Relaxed surfaces of TlPd5Sb3 (Cmcm)

Miller indices refer to the conventional cell with roughly a = 4.1 Å, b = 13.8 Å, c = 13.2 Å. A slab's termination, or an adsorbate's site, needn't be the most stable one. Unless it was free, the lattice is the bulk crystal's, which may come from another functional.

A (010) slab (20 Pd, 12 Sb and 4 Tl atoms), relaxed in r2SCAN:
36
Lattice="4.0551 0 0 0 13.4474 0 0 0 26.871" pbc="T T F"
Pd 0 7.725 7.36
Pd 0 12.446 7.36
Sb 2.028 0.55 8.016
Sb 2.028 6.174 8.016
Tl 0 3.362 8.104
Sb 0 10.086 8.477
Pd 2.028 8.613 9.32
Pd 2.028 11.558 9.32
Pd 0 0.061 9.948
Pd 0 6.662 9.948
Pd 2.028 1.933 10.447
Pd 2.028 4.791 10.447
Sb 0 3.362 11.511
Sb 2.028 7.242 11.622
Sb 2.028 12.929 11.622
Tl 0 10.086 12.245
Pd 0 0.943 12.68
Pd 0 5.781 12.68
Pd 2.028 7.667 14.191
Pd 2.028 12.504 14.191
Tl 2.028 3.362 14.626
Sb 0 0.519 15.249
Sb 0 6.205 15.249
Sb 2.028 10.086 15.36
Pd 0 8.656 16.424
Pd 0 11.515 16.424
Pd 2.028 6.785 16.923
Pd 2.028 13.386 16.923
Pd 0 1.889 17.551
Pd 0 4.835 17.551
Sb 2.028 3.362 18.394
Tl 2.028 10.086 18.767
Sb 0 7.274 18.855
Sb 0 12.898 18.855
Pd 2.028 1.001 19.511
Pd 2.028 5.722 19.511

A (011) slab (60 Pd, 36 Sb and 12 Tl atoms), relaxed in r2SCAN with the first 40 atoms held:
108
Lattice="8.1102 0 0 0 19.4452 0 0 0 28.9701" pbc="T T F"
Pd 2.028 5.073 12.057
Pd 6.083 5.073 12.057
Pd 0 14.795 12.057
Pd 4.055 14.795 12.057
Sb 2.028 16.442 12.812
Sb 6.083 16.442 12.812
Pd 0 3.25 12.99
Pd 4.055 3.25 12.99
Tl 0 11.045 13.12
Tl 4.055 11.045 13.12
Sb 2.028 1.526 13.315
Sb 6.083 1.526 13.315
Pd 2.028 7.651 13.303
Pd 6.083 7.651 13.303
Sb 0 5.899 13.669
Sb 4.055 5.899 13.669
Pd 2.028 13.942 13.918
Pd 6.083 13.942 13.918
Pd 2.028 18.511 14.392
Pd 6.083 18.511 14.392
Pd 0 16.152 14.578
Pd 4.055 16.152 14.578
Pd 0 1.276 15.052
Pd 4.055 1.276 15.052
Sb 2.028 9.32 15.301
Sb 6.083 9.32 15.301
Pd 0 7.567 15.667
Pd 4.055 7.567 15.667
Sb 0 13.692 15.655
Sb 4.055 13.692 15.655
Tl 2.028 4.174 15.85
Tl 6.083 4.174 15.85
Pd 2.028 11.968 15.98
Pd 6.083 11.968 15.98
Sb 0 18.221 16.158
Sb 4.055 18.221 16.158
Pd 2.028 0.423 16.913
Pd 6.083 0.423 16.913
Pd 0 10.146 16.913
Pd 4.055 10.146 16.913
Pd 2.033 9.656 7.323
Sb 0.047 11.339 7.818
Sb 4.045 11.285 7.801
Tl 2.04 6.931 8.211
Tl 6.056 6.763 8.399
Sb 2.161 0.872 8.527
Sb 5.952 0.862 8.525
Pd 0.007 18.82 8.469
Pd 4.06 2.562 8.618
Sb 4.055 15.613 8.62
Sb 8.1 16.229 8.689
Pd 8.109 2.235 8.811
Pd 2.613 17.819 8.979
Pd 5.518 17.806 8.986
Pd 4.062 9.063 9.228
Pd 8.106 9.053 9.192
Pd 6.11 11.11 9.46
Pd 0.005 13.355 9.527
Pd 4.058 13.171 9.641
Pd 2.009 11.114 9.662
Pd 1.961 15.492 10.228
Pd 6.142 15.471 10.236
Sb 0.002 4.258 10.437
Sb 4.051 4.361 10.456
Pd 2.086 2.474 10.749
Pd 6.024 2.476 10.747
Sb 2.009 8.712 10.926
Sb 6.103 8.801 10.922
Pd 8.096 6.933 11.111
Pd 4.071 6.991 11.166
Tl 4.056 18.944 11.247
Sb 6.118 13.039 11.313
Sb 2.001 13.081 11.343
Tl 0.004 18.972 11.355
Sb 4.032 2.14 17.625
Tl 2.034 15.689 17.614
Sb 0.034 2.178 17.657
Tl 6.093 15.708 17.723
Pd 6.098 8.228 17.806
Pd 2.017 8.285 17.858
Sb 4.04 6.506 18.042
Sb 0.023 6.422 18.053
Pd 4.115 12.74 18.221
Pd 8.048 12.748 18.223
Sb 6.081 10.856 18.517
Sb 2.027 10.961 18.53
Pd 0.061 19.189 18.734
Pd 3.987 19.18 18.746
Pd 6.087 2.042 19.332
Pd 4.041 4.107 19.308
Pd 2.035 1.87 19.438
Pd 0.029 4.108 19.508
Pd 6.092 6.158 19.745
Pd 2.028 6.167 19.779
Pd 4.639 16.843 19.978
Pd 7.546 16.854 19.982
Pd 2.025 12.982 20.155
Sb 2.02 18.43 20.28
Sb 6.082 19.046 20.35
Pd 6.091 12.655 20.356
Sb 4.189 14.344 20.439
Sb 7.982 14.354 20.459
Pd 2.034 15.842 20.503
Tl 8.088 8.465 20.572
Tl 4.07 8.282 20.761
Sb 2.077 3.881 21.151
Sb 6.076 3.933 21.169
Pd 4.063 5.56 21.649
